Relaxed structures from a DFT study of C on Si's site next to O on C's site in SiC (P63mc)

They can include metastable forms and reference structures, such as a clean host or a free molecule. Learned potentials proposed many of the starting structures, and made any amorphous part.

A periodic cell (C200OSi199, charge +2), relaxed in r2SCAN:
400
Lattice="15.3894 0 0 -7.6947 13.3276 0 0 0 20.1543" pbc="T T T"
Si 0.002 0 0.002
Si 12.312 0 0.001
Si -1.537 2.666 0
Si 1.54 2.665 -0.002
Si 10.773 2.666 -0.002
Si -3.077 5.332 0.001
Si 0.002 5.331 0
Si 3.077 5.33 -0.001
Si 9.234 5.332 -0.002
Si -4.616 8 0
Si -1.539 7.999 0
Si 1.538 7.997 0
Si 4.615 7.996 0
Si 7.694 7.998 0.001
Si -6.156 10.665 0.002
Si -3.078 10.664 -0.002
Si -0.002 10.663 -0.001
Si 3.076 10.662 0
Si 6.155 10.662 0.003
C 0.006 0.001 1.896
C 3.083 0.004 1.893
C 6.158 0.003 1.889
C 9.236 0.002 1.889
C 12.316 0.001 1.892
C -1.534 2.666 1.892
C 1.543 2.665 1.892
C 4.62 2.668 1.889
C 7.698 2.668 1.886
C 10.777 2.668 1.889
C -3.075 5.334 1.891
C 0.004 5.331 1.894
C 3.079 5.33 1.893
C 6.158 5.333 1.889
C 9.237 5.335 1.889
C -4.614 8.002 1.892
C -1.538 8.001 1.893
C 1.539 7.997 1.892
C 4.617 7.998 1.891
C 7.698 8.001 1.892
C -6.152 10.668 1.896
C -3.077 10.667 1.892
C -0.001 10.664 1.893
C 3.078 10.663 1.891
C 6.159 10.664 1.895
Si 0.004 1.778 2.522
Si 3.082 1.781 2.518
Si 6.161 1.781 2.512
Si 9.239 1.78 2.514
Si 12.316 1.779 2.518
Si -1.536 4.444 2.52
Si 1.541 4.44 2.524
Si 4.62 4.446 2.516
Si 7.699 4.447 2.514
Si 10.776 4.445 2.517
Si -3.076 7.111 2.52
Si 0.001 7.109 2.521
Si 3.079 7.109 2.519
Si 6.158 7.112 2.517
Si 9.237 7.112 2.518
Si -4.614 9.778 2.522
Si -1.54 9.777 2.524
Si 1.539 9.775 2.519
Si 4.618 9.775 2.519
Si 7.699 9.778 2.523
Si -6.148 12.444 2.525
Si -3.073 12.442 2.518
Si 0.004 12.442 2.516
Si 3.082 12.44 2.517
Si 6.161 12.442 2.523
C 0.008 1.777 4.426
C 3.089 1.783 4.425
C 6.166 1.784 4.414
C 9.242 1.781 4.413
C 12.319 1.779 4.417
C -1.535 4.443 4.418
C 1.543 4.435 4.431
C 4.624 4.448 4.419
C 7.702 4.449 4.413
C 10.778 4.446 4.415
C -3.076 7.112 4.418
C 0 7.109 4.422
C 3.079 7.108 4.419
C 6.161 7.116 4.416
C 9.239 7.115 4.417
C -4.614 9.782 4.426
C -1.544 9.782 4.43
C 1.539 9.776 4.419
C 4.62 9.776 4.418
C 7.704 9.784 4.425
C -3.068 12.447 4.425
C 0.008 12.444 4.419
C 3.087 12.441 4.416
C 6.168 12.443 4.425
C -6.138 12.45 4.437
Si 0.012 0.005 5.049
Si 3.099 0.013 5.04
Si 6.17 0.008 5.025
Si 9.246 0.005 5.031
Si 12.321 0.003 5.037
Si -1.534 2.668 5.038
Si 4.63 2.675 5.025
Si 7.709 2.674 5.028
Si 10.782 2.67 5.034
Si -3.073 5.334 5.037
Si 0.001 5.33 5.042
Si 3.081 5.332 5.038
Si 6.166 5.341 5.031
Si 9.242 5.338 5.034
Si -4.613 8.001 5.038
Si -1.54 8 5.042
Si 1.539 7.997 5.038
Si 4.619 7.999 5.036
Si 7.701 8.004 5.037
Si -6.146 10.671 5.049
Si 0.002 10.666 5.038
Si 3.08 10.664 5.036
Si 6.159 10.664 5.039
Si 1.544 2.656 5.051
Si -3.084 10.672 5.051
C 6.178 0.014 6.938
C 9.251 0.005 6.924
C 12.327 0.001 6.931
C -1.528 2.664 6.932
C 4.64 2.679 6.938
C 7.713 2.677 6.923
C 10.786 2.67 6.927
C -3.071 5.335 6.929
C 0.005 5.324 6.936
C 3.083 5.325 6.933
C 6.168 5.345 6.924
C 9.244 5.341 6.927
C -4.613 8.008 6.932
C -1.543 8.005 6.936
C 1.538 7.997 6.931
C 4.618 7.997 6.929
C 7.703 8.01 6.931
C -0.003 10.671 6.933
C 3.078 10.664 6.929
C 6.155 10.662 6.931
C 0.025 -0.001 6.955
C 3.131 0.031 6.972
C 1.552 2.637 6.969
C -6.145 10.685 6.955
C -3.096 10.688 6.969
Si 4.677 0.924 7.501
Si 7.732 0.905 7.544
Si 6.188 3.579 7.544
Si 1.578 0.849 7.602
Si 10.791 0.895 7.554
Si 13.864 0.891 7.558
Si 0.009 3.545 7.566
Si 3.084 3.552 7.553
Si 9.254 3.567 7.553
Si 12.323 3.559 7.557
Si -1.536 6.222 7.56
Si 1.541 6.218 7.557
Si 4.622 6.222 7.555
Si 7.709 6.233 7.554
Si 10.782 6.228 7.557
Si -3.082 8.898 7.566
Si -0.001 8.889 7.557
Si 3.077 8.886 7.557
Si 6.155 8.885 7.557
Si 9.242 8.897 7.558
Si 7.684 11.545 7.564
Si -4.632 11.605 7.602
Si -1.538 11.558 7.553
Si 1.543 11.555 7.555
Si 4.616 11.551 7.557
O 4.905 1.056 9.325
C 7.729 0.909 9.443
C 3.107 3.499 9.448
C 6.19 3.575 9.443
C -1.573 11.605 9.448
C 10.793 0.895 9.452
C 13.876 0.887 9.457
C 0.036 3.51 9.461
C 9.256 3.567 9.45
C 12.329 3.558 9.455
C -1.532 6.224 9.457
C 1.545 6.206 9.453
C 4.619 6.211 9.452
C 7.71 6.235 9.452
C 10.784 6.234 9.455
C -3.099 8.94 9.461
C -0.009 8.898 9.453
C 3.073 8.883 9.454
C 6.149 8.878 9.455
C 9.245 8.909 9.457
C 4.607 11.549 9.455
C 7.668 11.536 9.464
C 1.532 11.558 9.452
C 1.703 0.722 9.573
C -4.679 11.777 9.573
Si 6.237 0.022 10.058
Si 9.261 0.003 10.077
Si 1.575 2.612 10.112
Si -1.529 2.664 10.085
Si 4.676 2.726 10.058
Si 7.73 2.687 10.078
Si 10.79 2.672 10.079
Si -3.07 5.336 10.08
Si 0.011 5.317 10.081
Si 3.085 5.322 10.078
Si 9.248 5.344 10.079
Si 6.171 5.354 10.077
Si -4.614 8.007 10.085
Si -1.546 8.014 10.081
Si 1.535 7.995 10.078
Si 4.609 7.991 10.079
Si 7.692 8.006 10.083
Si 6.127 10.646 10.085
Si -3.107 10.721 10.112
Si -0.005 10.673 10.078
Si 3.069 10.659 10.079
Si 9.176 10.658 10.112
Si 4.623 13.322 10.083
Si 7.661 13.281 10.112
C -5.029 13.09 10.252
C -4.684 13.29 11.722
C 6.12 0.021 11.914
C 4.616 2.625 11.914
C 9.225 0.003 11.961
C 1.525 2.663 11.971
C 7.698 2.668 11.96
C 10.773 2.667 11.966
C 13.846 2.663 11.969
C -3.079 5.331 11.967
C -0.003 5.326 11.966
C 3.074 5.319 11.959
C 6.153 5.323 11.961
C 9.234 5.332 11.966
C -1.546 7.998 11.966
C 1.532 7.993 11.964
C 4.609 7.99 11.965
C 7.687 7.99 11.968
C 10.767 7.995 11.969
C 9.212 10.646 11.978
C -3.088 10.652 11.971
C -0.013 10.666 11.959
C 3.068 10.66 11.965
C 6.142 10.655 11.972
C 4.606 13.326 11.968
C 7.669 13.318 11.978
Si 3.049 1.755 12.528
Si -3.112 12.426 12.528
Si -0.019 1.775 12.607
Si 6.163 1.782 12.589
Si 9.237 1.779 12.599
Si 12.305 1.776 12.603
Si -1.544 4.442 12.603
Si 1.532 4.445 12.601
Si 4.612 4.437 12.583
Si 7.698 4.445 12.599
Si 10.773 4.443 12.601
Si -3.082 7.105 12.603
Si -0.006 7.105 12.598
Si 3.071 7.104 12.597
Si 6.146 7.102 12.601
Si 9.229 7.104 12.603
Si -4.628 9.759 12.607
Si -1.541 9.768 12.601
Si 1.532 9.771 12.597
Si 4.602 9.766 12.604
Si 7.669 9.755 12.613
Si -6.217 12.405 12.597
Si -0.008 12.439 12.584
Si 3.067 12.435 12.601
Si 6.126 12.427 12.613
C 3.073 1.752 14.434
C -3.103 12.449 14.434
C -0.009 1.773 14.491
C 6.153 1.776 14.473
C 9.231 1.777 14.489
C 12.307 1.774 14.494
C -1.543 4.44 14.494
C 1.535 4.437 14.488
C 4.611 4.428 14.474
C 7.692 4.441 14.489
C 10.77 4.442 14.493
C -3.083 7.107 14.494
C -0.006 7.105 14.49
C 3.072 7.102 14.489
C 6.149 7.103 14.492
C 9.228 7.106 14.494
C -4.626 9.769 14.491
C -1.547 9.774 14.488
C 1.53 9.772 14.489
C 4.607 9.769 14.495
C 7.684 9.769 14.498
C -6.158 12.439 14.475
C -0.016 12.442 14.474
C 3.069 12.437 14.492
C 6.146 12.433 14.499
Si 6.142 0.001 15.095
Si 9.225 0.001 15.113
Si 12.302 -0.001 15.123
Si 15.377 -0.001 15.117
Si 1.536 2.657 15.1
Si 4.61 2.654 15.095
Si 7.694 2.666 15.113
Si 10.769 2.666 15.119
Si 13.843 2.665 15.121
Si -0.005 5.329 15.118
Si 3.073 5.325 15.113
Si 6.152 5.325 15.113
Si 9.231 5.329 15.119
Si 12.308 5.33 15.12
Si -1.544 7.994 15.118
Si 1.533 7.994 15.116
Si 4.61 7.992 15.119
Si 7.688 7.99 15.123
Si 10.768 7.991 15.121
Si -3.088 10.665 15.1
Si -0.008 10.662 15.113
Si 3.069 10.659 15.119
Si 6.144 10.656 15.126
Si 9.227 10.653 15.117
Si -4.623 13.325 15.103
C 1.541 2.66 16.99
C 4.609 2.66 16.985
C 7.69 2.663 16.998
C 10.77 2.665 17.005
C 13.848 2.663 17.006
C -0.001 5.33 17.004
C 3.076 5.328 16.999
C 6.15 5.328 16.999
C 9.231 5.33 17.005
C 12.31 5.331 17.007
C -1.542 7.997 17.004
C 1.536 7.996 17.003
C 4.613 7.994 17.005
C 7.69 7.994 17.007
C 10.769 7.997 17.006
C -3.083 10.668 16.99
C -0.004 10.664 16.999
C 3.073 10.661 17.005
C 6.15 10.66 17.009
C 9.229 10.663 17.001
C -4.621 13.326 16.989
C -1.549 13.325 16.985
C 1.533 13.326 16.999
C 4.612 13.326 17.007
C 7.693 13.324 17.001
Si 1.537 0.887 17.631
Si 4.612 0.886 17.626
Si 7.689 0.886 17.627
Si 10.768 0.888 17.636
Si 13.847 0.887 17.637
Si 0 3.552 17.632
Si 3.076 3.551 17.629
Si 6.15 3.551 17.627
Si 9.231 3.553 17.635
Si 12.31 3.554 17.638
Si -1.54 6.219 17.638
Si 1.537 6.218 17.635
Si 4.613 6.217 17.635
Si 7.691 6.217 17.636
Si 10.771 6.219 17.638
Si -3.08 8.887 17.632
Si -0.002 8.885 17.635
Si 3.074 8.884 17.637
Si 6.151 8.883 17.64
Si 9.23 8.884 17.637
Si 1.535 11.55 17.635
Si 4.612 11.549 17.64
Si 7.69 11.548 17.638
Si -4.62 11.551 17.631
Si -1.543 11.551 17.629
C 1.54 0.888 19.528
C 4.616 0.889 19.524
C 7.692 0.888 19.524
C 10.772 0.888 19.531
C 13.852 0.887 19.532
C 0.003 3.553 19.529
C 3.078 3.553 19.526
C 6.153 3.553 19.524
C 9.233 3.554 19.529
C 12.313 3.554 19.532
C -1.538 6.221 19.533
C 1.54 6.22 19.531
C 4.615 6.219 19.531
C 7.693 6.22 19.531
C 10.773 6.222 19.532
C -3.078 8.889 19.529
C 0 8.887 19.531
C 3.077 8.885 19.532
C 6.154 8.885 19.534
C 9.233 8.888 19.532
C -4.617 11.553 19.528
C -1.541 11.552 19.526
C 1.537 11.551 19.531
C 4.616 11.55 19.534
C 7.694 11.551 19.533
Si 6.155 0.001 20.149
Si 4.616 2.666 20.149
Si 7.694 2.666 20.148
Si 3.079 0.001 20.151
Si 9.233 0 20.151
Si 6.155 5.331 20.151

A periodic cell (C200OSi199, charge +1, net moment 1 μB), relaxed in r2SCAN:
400
Lattice="15.3894 0 0 -7.6947 13.3276 0 0 0 20.1543" pbc="T T T"
Si 0.001 -0.001 -0.001
Si 3.077 0 -0.001
Si 6.153 -0.001 -0.001
Si 9.232 -0.001 0
Si 12.313 -0.001 0
Si -1.538 2.664 0
Si 1.54 2.665 0.003
Si 4.615 2.665 0.003
Si 7.693 2.664 0
Si 10.772 2.664 0
Si -3.078 5.33 -0.002
Si 0 5.331 0.001
Si 3.077 5.332 0.003
Si 6.154 5.331 0.001
Si 9.233 5.33 -0.002
Si 1.538 7.998 0
Si 4.616 7.998 0
Si -0.002 10.663 -0.001
Si 3.077 10.663 -0.001
Si 6.156 10.663 -0.001
C -1.537 2.661 1.892
C 1.541 2.659 1.897
C 4.614 2.659 1.897
C 7.692 2.661 1.892
C 10.772 2.661 1.89
C 0.001 5.327 1.892
C 3.077 5.327 1.895
C 6.153 5.326 1.892
C 9.232 5.327 1.889
C 12.312 5.327 1.889
C -1.539 7.994 1.889
C 1.539 7.995 1.891
C 4.616 7.995 1.891
C 7.694 7.994 1.889
C 10.772 7.992 1.886
C -3.079 10.659 1.89
C -0.002 10.661 1.892
C 3.077 10.661 1.891
C 6.157 10.661 1.892
C 9.233 10.659 1.89
C -7.693 13.324 1.893
C -4.617 13.322 1.894
C -1.542 13.324 1.893
C 1.536 13.325 1.892
C 4.618 13.325 1.892
Si 0.002 1.773 2.525
Si 3.077 1.768 2.53
Si 6.153 1.773 2.525
Si 9.232 1.774 2.521
Si 12.312 1.774 2.521
Si -1.538 4.438 2.519
Si 1.54 4.436 2.525
Si 4.615 4.436 2.526
Si 7.693 4.438 2.52
Si 10.772 4.438 2.518
Si -3.078 7.103 2.515
Si 0.001 7.104 2.518
Si 3.077 7.105 2.521
Si 6.154 7.104 2.518
Si 9.232 7.103 2.515
Si -4.617 9.767 2.514
Si -1.539 9.769 2.517
Si 1.538 9.772 2.52
Si 4.616 9.772 2.52
Si 7.694 9.769 2.517
Si -6.156 12.434 2.521
Si -3.079 12.434 2.521
Si -0.004 12.438 2.524
Si 3.077 12.438 2.521
Si 6.158 12.438 2.524
C 0.004 1.77 4.425
C 3.077 1.755 4.44
C 6.151 1.77 4.425
C 9.231 1.773 4.418
C 12.313 1.773 4.418
C -1.537 4.435 4.417
C 1.542 4.429 4.426
C 4.613 4.429 4.426
C 7.692 4.435 4.417
C 10.772 4.436 4.415
C -3.077 7.099 4.413
C 0.003 7.1 4.416
C 3.077 7.103 4.418
C 6.152 7.1 4.416
C 9.232 7.099 4.413
C -4.617 9.762 4.415
C -1.539 9.765 4.418
C 1.537 9.772 4.418
C 4.617 9.772 4.418
C 7.694 9.765 4.418
C -6.155 12.427 4.426
C -3.08 12.427 4.426
C -0.008 12.438 4.427
C 3.077 12.438 4.42
C 6.163 12.438 4.427
Si 7.692 2.66 5.041
Si 10.772 2.66 5.038
Si 13.852 2.66 5.041
Si 0.003 5.321 5.04
Si 3.077 5.325 5.043
Si 6.152 5.321 5.04
Si 9.232 5.321 5.036
Si 12.312 5.321 5.036
Si -1.536 7.984 5.033
Si 1.539 7.993 5.038
Si 4.616 7.993 5.038
Si 7.691 7.984 5.033
Si 10.772 7.981 5.03
Si -3.078 10.647 5.028
Si 9.232 10.647 5.028
Si -0.002 10.659 5.039
Si 3.077 10.661 5.039
Si 6.156 10.659 5.039
Si 1.536 13.326 5.042
Si 4.619 13.326 5.042
Si 0.009 -0.001 5.054
Si 6.146 -0.001 5.054
Si 1.541 2.652 5.058
Si 4.614 2.651 5.058
Si -4.617 13.303 5.054
C -1.533 2.657 6.932
C 7.687 2.657 6.932
C 10.772 2.658 6.929
C 0.006 5.319 6.93
C 3.077 5.329 6.932
C 6.149 5.318 6.93
C 9.23 5.318 6.927
C 12.314 5.318 6.927
C -1.534 7.98 6.924
C 1.538 7.995 6.929
C 4.616 7.995 6.929
C 7.689 7.98 6.924
C 10.772 7.975 6.923
C -3.079 10.636 6.938
C 9.233 10.636 6.938
C -0.008 10.659 6.932
C 3.077 10.662 6.931
C 6.162 10.659 6.932
C 1.531 13.326 6.934
C 4.624 13.326 6.934
C 0.025 0 6.96
C 6.129 0 6.96
C 1.55 2.642 6.956
C 4.605 2.642 6.956
C -4.618 13.267 6.982
Si -3.074 8.847 7.547
Si 9.229 8.847 7.547
Si -4.617 11.484 7.51
Si 1.582 0.87 7.623
Si 4.573 0.87 7.623
Si 7.68 0.885 7.566
Si 10.772 0.884 7.56
Si 13.864 0.885 7.566
Si 0.007 3.542 7.566
Si 6.148 3.542 7.566
Si 9.23 3.541 7.559
Si 12.314 3.541 7.559
Si 3.077 3.558 7.574
Si -1.535 6.201 7.556
Si 1.539 6.218 7.56
Si 4.615 6.218 7.561
Si 7.689 6.201 7.556
Si 10.772 6.196 7.554
Si -0.001 8.879 7.556
Si 3.077 8.885 7.558
Si 6.156 8.879 7.556
Si -1.544 11.547 7.554
Si 1.535 11.55 7.557
Si 4.62 11.55 7.557
Si 7.699 11.547 7.554
O -4.617 11.198 9.318
C -3.079 8.845 9.444
C 9.233 8.845 9.444
C -1.601 11.549 9.447
C 7.755 11.549 9.447
C 7.64 0.88 9.459
C 10.772 0.88 9.456
C 13.904 0.88 9.459
C 0.009 3.546 9.46
C 6.145 3.546 9.46
C 9.227 3.537 9.455
C 12.317 3.537 9.455
C 3.077 3.582 9.467
C -1.537 6.204 9.452
C 1.536 6.228 9.456
C 4.618 6.228 9.456
C 7.691 6.204 9.452
C 10.772 6.194 9.45
C -0.009 8.886 9.452
C 3.077 8.891 9.454
C 6.163 8.886 9.452
C 1.523 11.552 9.453
C 4.632 11.552 9.453
C 1.722 0.864 9.563
C 4.433 0.864 9.563
Si 0.078 0.003 10.099
Si 6.077 0.003 10.099
Si 9.212 0 10.079
Si 12.332 0 10.079
Si -1.527 2.66 10.083
Si 1.56 2.689 10.104
Si 4.595 2.689 10.104
Si 7.681 2.66 10.083
Si 10.772 2.657 10.08
Si 0.006 5.328 10.082
Si 6.148 5.328 10.082
Si 9.229 5.313 10.078
Si 12.315 5.313 10.078
Si 3.077 5.351 10.085
Si -1.529 7.973 10.077
Si 1.538 8.004 10.078
Si 4.617 8.004 10.078
Si 7.684 7.973 10.077
Si 10.772 7.956 10.077
Si -3.056 10.583 10.059
Si 9.211 10.583 10.059
Si -0.016 10.661 10.076
Si 3.077 10.667 10.077
Si 6.171 10.661 10.076
C 3.077 0.479 10.258
C 3.078 0.087 11.779
C -6.124 10.678 11.914
C -3.111 10.678 11.914
C 0.004 0.01 11.967
C 6.151 0.01 11.967
C 9.228 0.005 11.965
C 12.316 0.005 11.965
C -1.537 2.669 11.969
C 1.536 2.695 11.981
C 4.619 2.695 11.981
C 7.692 2.669 11.969
C 10.772 2.665 11.967
C -3.078 5.329 11.966
C -0.002 5.342 11.969
C 3.077 5.349 11.973
C 6.157 5.342 11.969
C 9.233 5.329 11.966
C -1.544 8.002 11.962
C 1.536 8.008 11.966
C 4.619 8.008 11.966
C 7.699 8.002 11.962
C 10.772 7.991 11.96
C -0.01 10.671 11.959
C 3.077 10.671 11.963
C 6.165 10.671 11.959
Si -6.13 12.477 12.527
Si -3.105 12.477 12.528
Si 0.003 1.793 12.601
Si 3.077 1.818 12.591
Si 6.152 1.793 12.601
Si 9.231 1.781 12.599
Si 12.313 1.781 12.599
Si -1.538 4.447 12.601
Si 7.692 4.447 12.601
Si 10.772 4.441 12.599
Si 1.538 4.465 12.608
Si 4.617 4.465 12.608
Si -3.078 7.104 12.597
Si -0.001 7.117 12.6
Si 3.077 7.123 12.601
Si 6.156 7.117 12.6
Si 9.232 7.104 12.597
Si -4.617 9.767 12.585
Si -1.545 9.782 12.58
Si 1.536 9.782 12.595
Si 4.618 9.782 12.595
Si 7.7 9.782 12.579
Si -0.005 12.447 12.595
Si 3.077 12.447 12.595
Si 6.16 12.447 12.595
C -6.136 12.455 14.441
C -3.098 12.455 14.441
C 0.001 1.787 14.491
C 3.077 1.789 14.486
C 6.153 1.787 14.492
C 9.232 1.782 14.493
C 12.312 1.782 14.493
C -1.538 4.448 14.494
C 7.693 4.448 14.494
C 10.772 4.446 14.493
C 1.538 4.457 14.499
C 4.616 4.457 14.499
C -3.079 7.111 14.489
C -0.003 7.118 14.492
C 3.077 7.12 14.495
C 6.157 7.118 14.492
C 9.234 7.111 14.489
C -4.617 9.776 14.473
C -1.55 9.786 14.473
C 1.535 9.783 14.489
C 4.619 9.783 14.489
C 7.705 9.786 14.473
C -0.005 12.446 14.487
C 3.077 12.446 14.489
C 6.16 12.447 14.487
Si 0.009 0.007 15.098
Si 3.077 0.014 15.102
Si 6.146 0.007 15.098
Si 9.231 0.006 15.115
Si 12.313 0.006 15.115
Si -1.539 2.671 15.118
Si 1.538 2.677 15.117
Si 4.616 2.677 15.117
Si 7.694 2.671 15.118
Si 10.772 2.669 15.118
Si -3.078 5.333 15.117
Si -0.002 5.34 15.12
Si 3.077 5.343 15.123
Si 6.157 5.34 15.12
Si 9.233 5.334 15.117
Si -4.617 7.999 15.111
Si -1.543 8.005 15.11
Si 1.537 8.006 15.117
Si 4.618 8.006 15.117
Si 7.698 8.005 15.11
Si -6.148 10.677 15.094
Si -3.086 10.677 15.094
Si -0.005 10.671 15.109
Si 3.077 10.67 15.114
Si 6.16 10.671 15.109
C 0.006 0.002 16.992
C 3.077 0.006 16.993
C 6.149 0.002 16.992
C 9.232 0.002 17.003
C 12.313 0.002 17.003
C -1.538 2.669 17.006
C 1.539 2.671 17.005
C 4.615 2.671 17.005
C 7.693 2.669 17.006
C 10.772 2.668 17.006
C -3.078 5.334 17.005
C -0.001 5.337 17.008
C 3.077 5.338 17.01
C 6.156 5.337 17.008
C 9.233 5.334 17.005
C -4.617 8.002 16.998
C -1.541 8.004 16.999
C 1.538 8.002 17.005
C 4.617 8.002 17.005
C 7.696 8.004 16.999
C -6.154 10.671 16.987
C -3.081 10.671 16.987
C -0.004 10.666 16.998
C 3.077 10.666 17.002
C 6.158 10.666 16.998
Si 1.54 0.893 17.631
Si 4.615 0.893 17.631
Si 7.691 0.89 17.631
Si 10.772 0.89 17.635
Si 13.853 0.89 17.631
Si 0 3.558 17.637
Si 3.077 3.559 17.638
Si 6.155 3.558 17.637
Si 9.233 3.556 17.637
Si 12.311 3.556 17.637
Si -1.54 6.224 17.635
Si 1.538 6.225 17.639
Si 4.617 6.225 17.639
Si 7.695 6.225 17.635
Si 10.772 6.223 17.634
Si -3.079 8.892 17.627
Si -0.002 8.89 17.634
Si 3.077 8.889 17.636
Si 6.156 8.89 17.633
Si 9.234 8.892 17.627
Si -4.617 11.558 17.626
Si -1.542 11.555 17.628
Si 1.537 11.553 17.633
Si 4.618 11.553 17.633
Si 7.697 11.555 17.628
C 1.54 0.889 19.529
C 4.615 0.889 19.53
C 7.691 0.887 19.529
C 10.772 0.887 19.532
C 13.853 0.887 19.529
C 0.001 3.554 19.534
C 3.077 3.555 19.535
C 6.154 3.554 19.534
C 9.232 3.553 19.532
C 12.312 3.553 19.532
C -1.539 6.221 19.531
C 1.539 6.221 19.534
C 4.616 6.221 19.534
C 7.694 6.221 19.531
C 10.772 6.22 19.529
C -3.079 8.888 19.525
C -0.001 8.887 19.53
C 3.077 8.886 19.531
C 6.156 8.887 19.53
C 9.233 8.888 19.525
C -4.617 11.552 19.525
C -1.541 11.551 19.526
C 1.537 11.55 19.53
C 4.617 11.55 19.53
C 7.696 11.552 19.526
Si -4.617 7.997 20.148
Si -6.156 10.663 20.15
Si -3.079 10.663 20.15
Si -1.54 7.998 20.151
Si 7.694 7.998 20.151
